Relaxed structures from a DFT study of an adlayer of vtms on Al-terminated θ-CuAl2(001)

They can include metastable forms and reference structures, such as a clean host or a free molecule. Learned potentials proposed many of the starting structures, and made any amorphous part.

A slab (Al64C25Cu24H60Si5), relaxed in rev-vdW-DF2 with the first 48 atoms held:
178
Lattice="12.0884 0 0 0 12.0884 0 0 0 27.5" pbc="T T F"
Al 3.979 0.957 6
Al 10.023 0.957 6
Al 0.957 2.065 6
Al 7.001 2.065 6
Al 5.088 3.979 6
Al 11.132 3.979 6
Al 2.065 5.088 6
Al 8.11 5.088 6
Al 3.979 7.001 6
Al 10.023 7.001 6
Al 0.957 8.11 6
Al 7.001 8.11 6
Al 5.088 10.023 6
Al 11.132 10.023 6
Al 2.065 11.132 6
Al 8.11 11.132 6
Cu 0 0 7.218
Cu 6.044 0 7.218
Cu 3.022 3.022 7.218
Cu 9.066 3.022 7.218
Cu 0 6.044 7.218
Cu 6.044 6.044 7.218
Cu 3.022 9.066 7.218
Cu 9.066 9.066 7.218
Al 2.065 0.957 8.435
Al 8.11 0.957 8.435
Al 5.088 2.065 8.435
Al 11.132 2.065 8.435
Al 0.957 3.979 8.435
Al 7.001 3.979 8.435
Al 3.979 5.088 8.435
Al 10.023 5.088 8.435
Al 2.065 7.001 8.435
Al 8.11 7.001 8.435
Al 5.088 8.11 8.435
Al 11.132 8.11 8.435
Al 0.957 10.023 8.435
Al 7.001 10.023 8.435
Al 3.979 11.132 8.435
Al 10.023 11.132 8.435
Cu 0 0 9.653
Cu 6.044 0 9.653
Cu 3.022 3.022 9.653
Cu 9.066 3.022 9.653
Cu 0 6.044 9.653
Cu 6.044 6.044 9.653
Cu 3.022 9.066 9.653
Cu 9.066 9.066 9.653
Al 9.979 0.895 10.742
Al 3.985 0.942 10.79
Al 0.949 2.067 10.809
Al 6.959 2.071 10.849
Al 11.142 3.965 10.757
Al 2.096 5.127 10.807
Al 8.134 5.116 10.836
Al 3.989 7.041 10.839
Al 0.955 8.133 10.822
Al 7.011 8.13 10.802
Al 2.06 11.104 10.819
Al 5.098 3.977 10.864
Al 9.998 7.01 10.857
Al 5.065 10.066 10.884
Al 11.107 10.068 10.913
Al 8.068 11.091 10.86
Cu 6.01 0.01 12.136
Cu 3.025 3.01 12.13
Cu 9.031 3.001 12.06
Cu 0.023 6.079 12.099
Cu 6.13 6.089 12.126
Cu 12.086 12.087 12.095
Cu 2.993 9.104 12.224
Cu 9.025 9.087 12.204
Al 2.233 0.703 12.965
Al 8.284 0.819 12.984
Al 0.825 3.895 12.998
Al 10.055 5.043 13.026
Al 3.873 5.267 12.953
Al 5.244 8.277 12.984
Al 11.179 8.276 13.013
Al 11.082 2.038 13.075
Al 6.937 3.922 13.059
Al 4.666 1.664 13.498
Al 1.535 7.451 13.544
Al 1.046 10.221 13.49
Al 7.188 10.252 13.458
Al 10.196 11.172 13.624
Al 7.721 7.372 13.676
Al 4.239 10.877 13.73
C 3.356 5.688 14.841
C 6.337 3.519 14.939
C 9.512 5.441 14.895
H 2.937 4.71 15.141
C 5.518 2.241 15.221
H 5.763 4.419 15.212
H 8.899 4.573 15.196
C 2.394 6.83 15.231
H 9.545 7.59 15.239
H 6.244 1.406 15.317
C 8.806 6.76 15.307
C 0.466 10.949 15.296
H 0.822 11.994 15.315
H 4.319 5.784 15.372
C 6.715 10.71 15.361
H 10.46 5.325 15.454
H 2.977 7.741 15.454
C 11.015 10.913 15.456
H 7.247 3.547 15.568
H 4.917 7.808 15.552
C 5.189 10.86 15.573
H 7.238 11.641 15.62
H 0.224 4.476 15.683
H 10.268 2.193 15.773
H 10.696 9.898 15.77
H 4.979 11.907 15.845
H 2.273 2.005 15.923
H 12.023 1.933 16.005
H 7.163 9.923 15.992
H 0.976 10.448 16.126
H 2.915 0.373 16.16
H 11.201 7.408 16.21
C 11.033 1.78 16.458
H 0.31 8.677 16.493
C 2.87 1.374 16.606
C 0.761 4.678 16.625
C 5.185 8.053 16.59
H 1.607 3.979 16.676
H 6.272 7.941 16.663
Si 1.363 6.452 16.764
C 12.048 7.699 16.846
H 8.229 0.669 16.912
Si 4.55 2.195 16.866
H 6.127 5.656 16.872
Si 10.641 12.082 16.904
H 3.871 4.649 17.042
H 2.237 9.326 16.953
Si 4.709 9.799 17.055
Si 8.474 6.595 17.186
H 4.722 7.309 17.251
H 11 2.395 17.372
H 0.086 4.419 17.452
C 8.884 0.071 17.561
H 2.314 1.308 17.556
C 6.925 5.615 17.616
H 7.894 9.029 17.57
C 2.916 9.909 17.585
H 2.573 10.95 17.601
C 4.137 3.824 17.708
H 9.797 4.512 17.682
H 8.423 11.175 17.706
H 7.202 4.558 17.757
H 6.023 0.384 17.861
H 11.68 7.835 17.873
C 8.555 8.282 18.021
H 9.582 8.673 17.958
C 9.748 5.53 18.096
C 5.613 1.35 18.166
H 10.761 5.937 18.152
H 0.692 11.73 18.202
H 4.968 4.156 18.343
H 6.465 2.013 18.393
H 3.274 3.637 18.367
C 2.235 6.572 18.444
C 11.708 11.578 18.379
H 8.911 0.575 18.542
H 3.278 6.235 18.454
H 6.512 5.977 18.573
H 2.832 9.526 18.613
H 6.655 10.477 18.612
H 11.561 10.516 18.635
C 5.613 10.147 18.686
H 2.199 7.595 18.838
H 5.05 1.21 19.103
H 9.369 5.441 19.129
H 8.289 8.204 19.087
H 1.682 5.93 19.152
H 11.424 0.087 19.26
H 5.607 9.199 19.253
H 5.066 10.889 19.284

A slab (Al64C30Cu24H72Si6), relaxed in rev-vdW-DF2 with the first 48 atoms held:
196
Lattice="12.0884 0 0 0 12.0884 0 0 0 27.5" pbc="T T F"
Al 3.979 0.957 6
Al 10.023 0.957 6
Al 0.957 2.065 6
Al 7.001 2.065 6
Al 5.088 3.979 6
Al 11.132 3.979 6
Al 2.065 5.088 6
Al 8.11 5.088 6
Al 3.979 7.001 6
Al 10.023 7.001 6
Al 0.957 8.11 6
Al 7.001 8.11 6
Al 5.088 10.023 6
Al 11.132 10.023 6
Al 2.065 11.132 6
Al 8.11 11.132 6
Cu 0 0 7.218
Cu 6.044 0 7.218
Cu 3.022 3.022 7.218
Cu 9.066 3.022 7.218
Cu 0 6.044 7.218
Cu 6.044 6.044 7.218
Cu 3.022 9.066 7.218
Cu 9.066 9.066 7.218
Al 2.065 0.957 8.435
Al 8.11 0.957 8.435
Al 5.088 2.065 8.435
Al 11.132 2.065 8.435
Al 0.957 3.979 8.435
Al 7.001 3.979 8.435
Al 3.979 5.088 8.435
Al 10.023 5.088 8.435
Al 2.065 7.001 8.435
Al 8.11 7.001 8.435
Al 5.088 8.11 8.435
Al 11.132 8.11 8.435
Al 0.957 10.023 8.435
Al 7.001 10.023 8.435
Al 3.979 11.132 8.435
Al 10.023 11.132 8.435
Cu 0 0 9.653
Cu 6.044 0 9.653
Cu 3.022 3.022 9.653
Cu 9.066 3.022 9.653
Cu 0 6.044 9.653
Cu 6.044 6.044 9.653
Cu 3.022 9.066 9.653
Cu 9.066 9.066 9.653
Al 0.898 2.124 10.728
Al 9.995 6.998 10.745
Al 2.079 11.15 10.737
Al 4.002 0.975 10.814
Al 9.977 0.984 10.812
Al 5.086 3.951 10.777
Al 11.08 3.981 10.818
Al 8.099 5.092 10.848
Al 3.954 6.991 10.829
Al 5.13 9.979 10.783
Al 6.991 2.049 10.859
Al 2.063 5.092 10.856
Al 0.914 8.13 10.881
Al 7.023 8.089 10.875
Al 11.127 10.023 10.899
Al 8.052 11.15 10.881
Cu 11.998 0.147 12.11
Cu 3.051 3.001 12.111
Cu 0.02 6.033 12.094
Cu 6.046 6.047 12.071
Cu 6.004 0.001 12.164
Cu 9.024 3 12.211
Cu 2.971 8.967 12.156
Cu 8.967 9.107 12.15
Al 2.061 0.893 12.92
Al 0.746 3.773 12.93
Al 6.698 3.825 12.971
Al 3.862 5.227 12.987
Al 9.893 5.246 12.962
Al 5.241 8.257 12.987
Al 3.887 11.105 12.974
Al 9.882 11.284 12.995
Al 1.059 10.249 13.126
Al 10.84 7.899 13.171
Al 7.899 1.073 13.404
Al 8.005 7.052 13.419
Al 1.684 7.199 13.503
Al 4.62 1.602 13.669
Al 10.659 1.702 13.735
Al 7.338 10.405 13.685
C 0.347 3.394 14.881
C 6.039 3.504 14.876
C 3.154 5.583 14.887
C 5.901 8.158 14.93
C 11.597 8.601 14.892
C 0.247 9.944 14.948
H 11.575 10.758 14.946
H 0.785 0.575 15.039
H 3.394 9.516 14.969
H 5.922 4.571 15.138
H 2.556 4.674 15.05
H 8.415 4.677 15.119
H 1.271 2.897 15.227
H 0.403 4.441 15.234
H 5.162 7.363 15.155
C 7.322 7.659 15.223
C 7.461 0.586 15.334
H 3.914 3.225 15.274
C 2.355 6.831 15.35
H 0.126 7.795 15.3
C 4.848 2.645 15.395
H 6.967 3.183 15.371
H 10.351 3.403 15.418
H 3.072 7.664 15.424
H 7.98 8.534 15.372
H 2.538 0.63 15.45
C 11.19 2.682 15.459
H 4.08 5.448 15.473
H 10.7 8.62 15.531
H 5.599 9.028 15.524
H 5.917 11.203 15.506
C 7.026 11.212 15.556
H 6.691 1.258 15.719
C 1.54 0.326 15.802
H 8.4 0.826 15.853
H 9.709 5.496 16.01
C 3.258 9.97 15.961
H 3.928 10.839 16.026
C 8.688 5.08 16.103
Si 1.495 10.574 16.231
H 9.796 10.263 16.402
H 1.312 0.942 16.671
Si 7.571 6.47 16.7
H 3.594 9.245 16.71
H 8.737 4.251 16.813
H 11.254 11.831 16.821
H 5.484 5.031 16.903
H 9.177 8.683 16.9
H 9.593 0.296 16.952
H 1.849 4.155 17.086
Si 1.64 6.679 17.13
H 5.128 6.737 17.132
H 11.26 6.896 17.089
C 9.212 9.739 17.169
Si 11.207 2.147 17.324
Si 4.977 2.33 17.294
H 0.172 4.705 17.275
C 5.873 5.956 17.332
Si 7.509 10.535 17.285
C 10.585 0.398 17.392
H 7.525 2.145 17.388
H 4.981 11.91 17.373
C 1.214 4.913 17.55
H 5.956 8.493 17.534
H 11.888 8.508 17.476
H 3.345 0.482 17.596
C 12.061 7.439 17.612
C 4.405 0.629 17.835
H 1.663 2.265 17.888
C 6.721 2.664 17.916
H 6.916 3.741 17.88
H 3.703 4.446 17.991
C 6.178 9.428 18.05
H 9.76 9.814 18.12
H 5.241 9.999 18.132
C 1.221 10.433 18.102
H 9.522 7.114 18.241
H 9.058 3.126 18.332
C 8.449 6.911 18.329
H 3.414 8.153 18.309
H 10.537 0.021 18.424
C 0.71 2.067 18.379
C 4.01 3.499 18.438
H 5.912 5.822 18.423
H 0.186 10.601 18.426
C 10.137 3.184 18.495
H 10.43 4.244 18.521
C 2.862 7.221 18.482
H 1.547 9.462 18.491
H 8.267 0.568 18.572
H 1.296 4.8 18.641
H 1.854 11.2 18.579
H 3.601 6.436 18.683
H 11.957 7.211 18.688
C 7.647 11.771 18.719
H 0.762 1.062 18.824
H 4.507 0.545 18.929
H 3.125 3.021 18.873
H 8.344 5.989 18.929
H 7.986 7.727 18.895
H 6.759 2.364 18.974
H 6.661 0.004 19.075
H 6.481 9.185 19.081
H 0.62 2.788 19.204
H 4.688 3.741 19.273
H 2.278 7.354 19.409
H 10.327 2.769 19.5
H 8.108 11.181 19.532

A slab (Al64C30Cu24H72Si6), relaxed in rev-vdW-DF2 with the first 48 atoms held:
196
Lattice="12.0884 0 0 0 12.0884 0 0 0 27.5" pbc="T T F"
Al 3.979 0.957 6
Al 10.023 0.957 6
Al 0.957 2.065 6
Al 7.001 2.065 6
Al 5.088 3.979 6
Al 11.132 3.979 6
Al 2.065 5.088 6
Al 8.11 5.088 6
Al 3.979 7.001 6
Al 10.023 7.001 6
Al 0.957 8.11 6
Al 7.001 8.11 6
Al 5.088 10.023 6
Al 11.132 10.023 6
Al 2.065 11.132 6
Al 8.11 11.132 6
Cu 0 0 7.218
Cu 6.044 0 7.218
Cu 3.022 3.022 7.218
Cu 9.066 3.022 7.218
Cu 0 6.044 7.218
Cu 6.044 6.044 7.218
Cu 3.022 9.066 7.218
Cu 9.066 9.066 7.218
Al 2.065 0.957 8.435
Al 8.11 0.957 8.435
Al 5.088 2.065 8.435
Al 11.132 2.065 8.435
Al 0.957 3.979 8.435
Al 7.001 3.979 8.435
Al 3.979 5.088 8.435
Al 10.023 5.088 8.435
Al 2.065 7.001 8.435
Al 8.11 7.001 8.435
Al 5.088 8.11 8.435
Al 11.132 8.11 8.435
Al 0.957 10.023 8.435
Al 7.001 10.023 8.435
Al 3.979 11.132 8.435
Al 10.023 11.132 8.435
Cu 0 0 9.653
Cu 6.044 0 9.653
Cu 3.022 3.022 9.653
Cu 9.066 3.022 9.653
Cu 0 6.044 9.653
Cu 6.044 6.044 9.653
Cu 3.022 9.066 9.653
Cu 9.066 9.066 9.653
Al 0.897 2.125 10.727
Al 9.993 6.997 10.744
Al 2.08 11.15 10.737
Al 4.003 0.975 10.814
Al 9.978 0.985 10.812
Al 5.086 3.953 10.781
Al 11.08 3.982 10.819
Al 8.098 5.092 10.848
Al 3.954 6.992 10.83
Al 5.13 9.978 10.782
Al 6.991 2.05 10.862
Al 2.064 5.093 10.855
Al 0.915 8.13 10.88
Al 7.023 8.088 10.875
Al 11.128 10.023 10.9
Al 8.053 11.15 10.879
Cu 11.999 0.145 12.111
Cu 3.05 3.003 12.11
Cu 0.019 6.033 12.093
Cu 6.044 6.049 12.072
Cu 8.964 9.107 12.15
Cu 6.007 -0.001 12.164
Cu 9.026 3.001 12.21
Cu 2.972 8.967 12.157
Al 2.062 0.894 12.918
Al 0.746 3.773 12.928
Al 6.707 3.833 12.973
Al 3.856 5.229 12.993
Al 9.893 5.25 12.963
Al 5.243 8.259 12.989
Al 3.89 11.106 12.973
Al 9.882 11.285 12.994
Al 1.069 10.256 13.133
Al 10.852 7.916 13.158
Al 7.9 1.075 13.407
Al 8.006 7.052 13.422
Al 1.68 7.201 13.505
Al 4.622 1.602 13.66
Al 10.66 1.703 13.735
Al 7.342 10.407 13.688
C 0.348 3.391 14.878
C 6.044 3.51 14.875
C 3.147 5.587 14.895
C 5.905 8.162 14.933
C 11.602 8.615 14.884
H 0.801 0.581 15.043
H 3.406 9.518 14.975
C 0.258 9.955 14.956
H 11.59 10.771 14.952
H 5.927 4.575 15.144
H 2.554 4.675 15.064
H 8.422 4.672 15.136
H 1.273 2.894 15.222
H 0.405 4.438 15.23
H 5.165 7.368 15.159
C 7.325 7.661 15.226
C 7.46 0.593 15.338
H 3.917 3.23 15.256
H 0.12 7.804 15.297
H 2.557 0.631 15.447
C 4.851 2.649 15.383
H 6.97 3.185 15.374
H 10.353 3.403 15.42
C 2.343 6.833 15.354
H 3.058 7.668 15.431
H 7.985 8.535 15.372
C 11.192 2.68 15.458
H 4.076 5.459 15.48
H 10.696 8.637 15.511
H 5.605 9.033 15.526
H 5.923 11.202 15.51
C 7.032 11.216 15.559
H 6.683 1.259 15.717
C 1.559 0.332 15.805
H 8.394 0.841 15.863
H 9.713 5.509 16.015
C 3.269 9.968 15.969
H 3.944 10.833 16.04
C 8.695 5.087 16.115
Si 1.51 10.581 16.239
H 9.805 10.253 16.413
H 1.337 0.952 16.672
Si 7.572 6.475 16.706
H 3.599 9.238 16.716
H 8.752 4.265 16.834
H 11.287 11.819 16.812
H 9.622 0.273 16.914
H 5.476 5.044 16.907
H 9.172 8.678 16.905
H 1.738 4.157 17.096
Si 1.615 6.691 17.13
H 5.132 6.752 17.136
H 11.242 6.966 17.108
C 9.214 9.732 17.177
Si 11.21 2.135 17.32
Si 4.964 2.342 17.283
H 0.08 4.766 17.262
C 5.872 5.967 17.335
Si 7.516 10.541 17.288
C 10.605 0.38 17.373
H 7.503 2.137 17.406
H 4.987 11.925 17.384
C 1.127 4.939 17.547
H 5.959 8.506 17.546
H 11.907 8.569 17.46
H 3.344 0.482 17.601
C 12.059 7.5 17.613
C 4.402 0.643 17.838
H 1.664 2.267 17.899
C 6.702 2.675 17.918
H 6.911 3.749 17.866
H 3.605 4.427 17.885
C 6.183 9.442 18.06
H 9.759 9.802 18.13
H 5.247 10.014 18.142
C 1.249 10.45 18.114
H 9.043 3.083 18.32
C 8.445 6.913 18.339
H 9.518 7.113 18.258
H 3.415 8.122 18.314
H 10.542 0 18.403
C 0.707 2.071 18.385
C 3.977 3.531 18.386
H 5.91 5.833 18.427
H 0.217 10.614 18.448
C 10.119 3.143 18.497
H 10.406 4.204 18.548
C 2.852 7.195 18.482
H 1.584 9.483 18.505
H 8.291 0.577 18.557
H 1.191 4.829 18.641
H 1.883 11.222 18.581
H 3.582 6.398 18.67
H 11.96 7.294 18.695
C 7.664 11.786 18.713
H 0.758 1.069 18.837
H 4.506 0.57 18.933
H 3.131 3.035 18.877
H 8.333 5.99 18.938
H 7.981 7.729 18.905
H 6.727 2.391 18.982
H 6.68 0.031 19.066
H 6.488 9.2 19.09
H 0.611 2.797 19.203
H 4.659 3.868 19.183
H 2.275 7.327 19.413
H 10.3 2.709 19.496
H 8.12 11.201 19.531

A slab (Al64C30Cu24H72Si6), relaxed in rev-vdW-DF2 with the first 48 atoms held:
196
Lattice="12.0884 0 0 0 12.0884 0 0 0 27.5" pbc="T T F"
Al 3.979 0.957 6
Al 10.023 0.957 6
Al 0.957 2.065 6
Al 7.001 2.065 6
Al 5.088 3.979 6
Al 11.132 3.979 6
Al 2.065 5.088 6
Al 8.11 5.088 6
Al 3.979 7.001 6
Al 10.023 7.001 6
Al 0.957 8.11 6
Al 7.001 8.11 6
Al 5.088 10.023 6
Al 11.132 10.023 6
Al 2.065 11.132 6
Al 8.11 11.132 6
Cu 0 0 7.218
Cu 6.044 0 7.218
Cu 3.022 3.022 7.218
Cu 9.066 3.022 7.218
Cu 0 6.044 7.218
Cu 6.044 6.044 7.218
Cu 3.022 9.066 7.218
Cu 9.066 9.066 7.218
Al 2.065 0.957 8.435
Al 8.11 0.957 8.435
Al 5.088 2.065 8.435
Al 11.132 2.065 8.435
Al 0.957 3.979 8.435
Al 7.001 3.979 8.435
Al 3.979 5.088 8.435
Al 10.023 5.088 8.435
Al 2.065 7.001 8.435
Al 8.11 7.001 8.435
Al 5.088 8.11 8.435
Al 11.132 8.11 8.435
Al 0.957 10.023 8.435
Al 7.001 10.023 8.435
Al 3.979 11.132 8.435
Al 10.023 11.132 8.435
Cu 0 0 9.653
Cu 6.044 0 9.653
Cu 3.022 3.022 9.653
Cu 9.066 3.022 9.653
Cu 0 6.044 9.653
Cu 6.044 6.044 9.653
Cu 3.022 9.066 9.653
Cu 9.066 9.066 9.653
Al 0.898 2.125 10.727
Al 9.994 6.997 10.744
Al 2.08 11.151 10.737
Al 4.003 0.975 10.814
Al 9.978 0.985 10.812
Al 5.086 3.952 10.779
Al 11.08 3.981 10.819
Al 8.098 5.092 10.848
Al 3.954 6.991 10.83
Al 5.13 9.978 10.782
Al 6.991 2.05 10.86
Al 2.064 5.092 10.856
Al 0.914 8.13 10.88
Al 7.023 8.088 10.874
Al 11.128 10.023 10.899
Al 8.053 11.15 10.879
Cu 11.999 0.146 12.11
Cu 3.051 3.002 12.111
Cu 0.02 6.032 12.093
Cu 6.044 6.048 12.071
Cu 8.965 9.108 12.149
Cu 6.006 0 12.163
Cu 9.026 3.001 12.21
Cu 2.972 8.967 12.156
Al 2.062 0.894 12.919
Al 0.747 3.773 12.929
Al 6.704 3.83 12.971
Al 3.859 5.227 12.991
Al 9.894 5.248 12.962
Al 5.243 8.259 12.987
Al 3.889 11.105 12.973
Al 9.883 11.284 12.995
Al 1.065 10.253 13.129
Al 10.848 7.91 13.161
Al 7.9 1.074 13.404
Al 8.006 7.053 13.419
Al 1.683 7.2 13.504
Al 4.622 1.6 13.663
Al 10.66 1.703 13.735
Al 7.339 10.406 13.686
C 0.348 3.393 14.88
C 6.044 3.507 14.874
C 3.151 5.585 14.892
C 5.905 8.162 14.93
C 11.6 8.608 14.886
H 11.584 10.764 14.95
H 0.794 0.575 15.037
H 3.401 9.518 14.971
C 0.253 9.949 14.952
H 5.926 4.573 15.14
H 2.555 4.675 15.059
H 8.42 4.675 15.126
H 1.273 2.896 15.225
H 0.404 4.439 15.232
H 5.166 7.368 15.156
C 7.325 7.662 15.223
C 7.463 0.59 15.334
H 3.918 3.226 15.262
H 0.122 7.799 15.297
C 4.853 2.646 15.386
H 6.971 3.185 15.372
H 10.352 3.404 15.419
C 2.35 6.833 15.351
H 3.066 7.667 15.426
H 7.985 8.536 15.37
H 2.546 0.633 15.453
C 11.191 2.682 15.459
H 4.079 5.454 15.477
H 10.697 8.629 15.517
H 5.604 9.033 15.523
H 5.92 11.206 15.508
C 7.029 11.215 15.557
H 6.692 1.261 15.718
C 1.548 0.329 15.803
H 8.402 0.831 15.855
H 9.713 5.503 16.011
C 3.265 9.97 15.964
H 3.937 10.837 16.032
C 8.693 5.085 16.108
Si 1.503 10.577 16.235
H 9.8 10.262 16.405
H 1.316 0.945 16.67
Si 7.574 6.474 16.701
H 3.598 9.242 16.712
H 8.746 4.259 16.822
H 11.267 11.827 16.816
H 9.605 0.289 16.94
H 5.484 5.037 16.904
H 9.177 8.684 16.901
H 1.786 4.158 17.091
Si 1.628 6.688 17.13
H 5.131 6.744 17.13
H 11.252 6.937 17.099
C 9.214 9.739 17.171
Si 11.209 2.143 17.323
Si 4.972 2.337 17.285
H 0.12 4.743 17.268
C 5.875 5.963 17.332
Si 7.512 10.539 17.286
C 10.595 0.392 17.385
H 7.515 2.137 17.4
H 4.982 11.918 17.38
C 1.165 4.93 17.548
H 5.958 8.5 17.536
H 11.9 8.545 17.464
H 3.343 0.485 17.598
C 12.062 7.476 17.611
C 4.402 0.638 17.835
H 1.665 2.266 17.889
C 6.713 2.669 17.916
H 6.916 3.744 17.868
H 3.65 4.437 17.918
C 6.18 9.434 18.053
H 9.761 9.813 18.122
H 5.244 10.006 18.135
C 1.236 10.443 18.108
H 9.523 7.115 18.246
H 9.052 3.106 18.328
C 8.45 6.914 18.331
H 3.417 8.137 18.311
H 10.543 0.013 18.416
C 0.711 2.071 18.38
C 3.994 3.521 18.402
H 5.913 5.83 18.423
H 0.203 10.611 18.436
C 10.129 3.167 18.497
H 10.418 4.228 18.535
C 2.859 7.208 18.481
H 1.566 9.474 18.498
H 8.278 0.571 18.568
H 1.238 4.819 18.64
H 1.871 11.212 18.579
H 3.593 6.416 18.674
H 11.961 7.263 18.691
C 7.653 11.778 18.717
H 0.762 1.068 18.829
H 4.505 0.561 18.93
H 3.13 3.035 18.869
H 8.341 5.992 18.931
H 7.988 7.731 18.897
H 6.741 2.381 18.979
H 6.668 0.018 19.07
H 6.484 9.19 19.083
H 0.62 2.796 19.201
H 4.674 3.823 19.215
H 2.279 7.34 19.41
H 10.317 2.744 19.499
H 8.109 11.189 19.533

A slab (Al64C30Cu24H72Si6), relaxed in rev-vdW-DF2 with the first 48 atoms held:
196
Lattice="12.0884 0 0 0 12.0884 0 0 0 27.5" pbc="T T F"
Al 3.979 0.957 6
Al 10.023 0.957 6
Al 0.957 2.065 6
Al 7.001 2.065 6
Al 5.088 3.979 6
Al 11.132 3.979 6
Al 2.065 5.088 6
Al 8.11 5.088 6
Al 3.979 7.001 6
Al 10.023 7.001 6
Al 0.957 8.11 6
Al 7.001 8.11 6
Al 5.088 10.023 6
Al 11.132 10.023 6
Al 2.065 11.132 6
Al 8.11 11.132 6
Cu 0 0 7.218
Cu 6.044 0 7.218
Cu 3.022 3.022 7.218
Cu 9.066 3.022 7.218
Cu 0 6.044 7.218
Cu 6.044 6.044 7.218
Cu 3.022 9.066 7.218
Cu 9.066 9.066 7.218
Al 2.065 0.957 8.435
Al 8.11 0.957 8.435
Al 5.088 2.065 8.435
Al 11.132 2.065 8.435
Al 0.957 3.979 8.435
Al 7.001 3.979 8.435
Al 3.979 5.088 8.435
Al 10.023 5.088 8.435
Al 2.065 7.001 8.435
Al 8.11 7.001 8.435
Al 5.088 8.11 8.435
Al 11.132 8.11 8.435
Al 0.957 10.023 8.435
Al 7.001 10.023 8.435
Al 3.979 11.132 8.435
Al 10.023 11.132 8.435
Cu 0 0 9.653
Cu 6.044 0 9.653
Cu 3.022 3.022 9.653
Cu 9.066 3.022 9.653
Cu 0 6.044 9.653
Cu 6.044 6.044 9.653
Cu 3.022 9.066 9.653
Cu 9.066 9.066 9.653
Al 0.893 2.129 10.726
Al 9.987 6.998 10.749
Al 2.085 11.152 10.736
Al 4.01 0.973 10.805
Al 9.986 0.988 10.809
Al 5.09 3.951 10.811
Al 11.079 3.989 10.829
Al 2.054 5.096 10.836
Al 8.097 5.098 10.83
Al 3.952 6.993 10.819
Al 5.135 9.972 10.77
Al 6.996 2.045 10.89
Al 0.916 8.128 10.881
Al 7.023 8.085 10.873
Al 11.131 10.026 10.9
Al 8.066 11.147 10.861
Cu 12.007 0.141 12.114
Cu 3.035 3.014 12.093
Cu 0.009 6.037 12.102
Cu 6.023 6.063 12.079
Cu 9.049 2.997 12.202
Cu 2.968 8.948 12.169
Cu 8.954 9.11 12.152
Cu 6.041 12.054 12.16
Al 2.074 0.897 12.903
Al 0.757 3.785 12.938
Al 6.798 3.899 12.978
Al 3.796 5.264 12.984
Al 9.874 5.27 12.969
Al 5.247 8.278 12.995
Al 3.9 11.089 12.962
Al 9.877 11.305 12.985
Al 10.903 7.989 13.116
Al 1.108 10.271 13.156
Al 7.992 7.068 13.45
Al 7.902 1.093 13.457
Al 4.654 1.568 13.545
Al 1.671 7.179 13.535
Al 10.671 1.718 13.733
Al 7.383 10.422 13.721
C 6.135 3.52 14.845
C 0.379 3.378 14.889
C 3.063 5.629 14.907
C 5.892 8.204 14.946
C 11.587 8.712 14.867
H 11.654 10.86 14.944
H 0.864 0.623 15.039
H 3.993 3.271 15.026
H 3.396 9.466 15.023
C 0.294 10.023 14.979
H 2.537 4.681 15.094
H 8.398 4.715 15.149
C 4.898 2.659 15.209
H 1.303 2.865 15.209
H 6.011 4.562 15.189
H 5.133 7.43 15.177
H 0.455 4.417 15.253
C 7.3 7.679 15.256
H 0.04 7.875 15.315
C 7.45 0.636 15.394
H 2.622 0.668 15.418
H 7.022 3.147 15.376
H 10.391 3.42 15.444
H 4.034 5.556 15.428
C 2.218 6.831 15.418
H 7.971 8.542 15.417
H 10.638 8.782 15.426
C 11.216 2.679 15.466
H 2.916 7.674 15.546
H 5.604 9.084 15.532
H 5.973 11.188 15.54
C 7.081 11.237 15.595
H 6.625 1.263 15.742
C 1.628 0.393 15.8
H 8.34 0.936 15.967
C 3.288 9.955 16
H 4.008 10.785 16.039
C 8.638 5.115 16.142
H 9.643 5.572 16.067
Si 1.556 10.642 16.268
H 9.776 0.129 16.553
H 9.879 10.151 16.627
H 1.418 1.045 16.651
Si 7.494 6.482 16.738
H 8.709 4.283 16.843
H 5.298 5.18 16.816
H 3.584 9.238 16.777
H 11.45 11.753 16.757
H 11.629 5.082 17.031
H 9.097 8.617 17.002
Si 4.789 2.366 17.096
C 10.648 0.263 17.198
H 2.462 3.06 17.193
Si 1.409 6.704 17.164
H 5.087 6.88 17.217
H 11.12 7.364 17.249
Si 11.156 2.046 17.305
C 5.762 6.022 17.333
C 9.184 9.657 17.313
Si 7.541 10.57 17.337
H 5.132 11.989 17.347
H 1.04 4.183 17.352
H 12.023 8.869 17.364
H 3.41 0.308 17.486
H 3.483 4.474 17.455
C 0.508 5.108 17.553
C 12.038 7.818 17.643
H 5.931 8.594 17.61
C 4.422 0.641 17.728
C 3.369 3.414 17.699
H 6.75 3.836 17.732
H 7.134 2.108 17.803
C 6.358 2.853 17.996
H 8.855 2.866 18.049
C 6.173 9.525 18.126
H 5.249 10.112 18.219
C 1.34 10.581 18.161
H 10.425 11.927 18.185
H 9.422 7.012 18.35
H 9.649 9.657 18.311
H 8.371 0.651 18.447
H 1.464 1.627 18.368
C 9.89 2.935 18.391
H 5.788 5.775 18.404
C 8.338 6.86 18.404
H 3.282 7.901 18.41
H 10.137 3.995 18.544
C 2.69 6.982 18.534
H 0.314 10.719 18.521
C 0.466 1.996 18.615
H 0.286 5.148 18.633
H 3.396 6.151 18.645
H 1.721 9.637 18.571
H 1.952 11.391 18.587
H 11.982 7.763 18.745
C 7.731 11.886 18.687
H 4.51 0.655 18.827
H 3.208 3.32 18.784
H 6.762 0.178 19.034
H 8.17 5.931 18.979
H 7.899 7.685 18.975
H 6.159 2.843 19.081
H 0.581 2.959 19.125
H 6.49 9.273 19.151
H 0.047 1.286 19.35
H 9.931 2.443 19.378
H 2.14 7.074 19.485
H 8.198 11.362 19.54
